Relaxed point defects in Cd5ZnO6 (C2/m)

Each is one defect in a periodic cell, named by the atoms that it adds and removes. Nearby atoms may have rearranged, and its site needn't be the most stable one. Unless it was free, the lattice is the bulk crystal's, which may come from another functional.

One interstitial Ga atom (Cd30GaO36Zn6), relaxed in r2SCAN with the lattice free:
73
Lattice="0 -9.9927 0 6.7256 -14.989 5.4651 2.9659 -14.989 16.3196" pbc="T T T"
Cd 0.174 -9.996 0.809
O 1.023 -11.872 1.373
O 1.023 -8.12 1.373
O 0.802 -5 1.501
Cd 1.869 -13.342 2.788
Cd 1.869 -6.65 2.788
Zn 2.14 -9.996 2.987
O 3.257 -14.992 3.74
O 2.906 -11.599 4.086
O 2.906 -8.393 4.086
Cd 1.02 -11.673 5.43
Cd 1.02 -8.319 5.43
Cd 3.905 -19.989 5.488
Cd 3.889 -16.639 5.467
Cd 3.889 -13.346 5.467
O 2.023 -16.559 6.814
O 2.023 -13.425 6.814
O 1.878 -9.996 6.834
O 4.851 -21.56 6.892
O 4.851 -18.418 6.892
O 4.69 -14.992 6.948
Zn 5.736 -19.989 8.116
Cd 2.906 -18.322 8.147
Cd 2.906 -11.663 8.147
Cd 5.755 -23.214 8.248
Cd 5.755 -16.764 8.248
Zn 2.923 -14.992 8.153
O 6.973 -24.985 9.305
O 3.996 -19.989 9.392
O 3.843 -16.574 9.532
O 3.843 -13.41 9.532
O 6.723 -21.579 9.603
O 6.723 -18.398 9.603
Cd 4.967 -24.985 10.791
Cd 4.812 -21.607 10.855
Cd 4.812 -18.37 10.855
Cd 7.635 -19.989 10.985
O 2.906 -21.606 12.166
O 2.906 -18.371 12.166
O 5.892 -26.495 12.284
O 5.892 -23.475 12.284
O 5.611 -19.989 12.357
O 2.461 -14.992 12.616
Zn 6.895 -24.985 13.484
Cd 4 -23.164 13.467
Cd 4 -16.813 13.467
Cd 6.804 -28.317 13.582
Cd 6.804 -21.653 13.582
Zn 3.892 -19.989 13.58
O 4.839 -21.581 14.841
O 4.839 -18.396 14.841
O 7.903 -29.981 14.857
O 7.601 -26.51 14.886
O 7.601 -23.46 14.886
O 4.518 -24.985 15.01
Cd 5.693 -19.989 16.149
Cd 8.685 -31.675 16.253
Cd 8.685 -28.288 16.253
Cd 5.753 -26.608 16.256
Cd 8.652 -24.985 16.285
Cd 5.753 -23.362 16.256
O 6.772 -31.525 17.591
O 6.772 -28.438 17.591
O 6.542 -24.985 17.816
Ga 7.323 -29.981 18.524
Cd 7.757 -33.332 19.015
Cd 7.757 -26.631 19.015
O 8.906 -34.978 20.238
Zn 9.242 -29.981 20.165
O 8.683 -31.787 20.451
O 8.683 -28.175 20.451
Cd 9.683 -36.586 21.773
Cd 9.683 -33.369 21.773
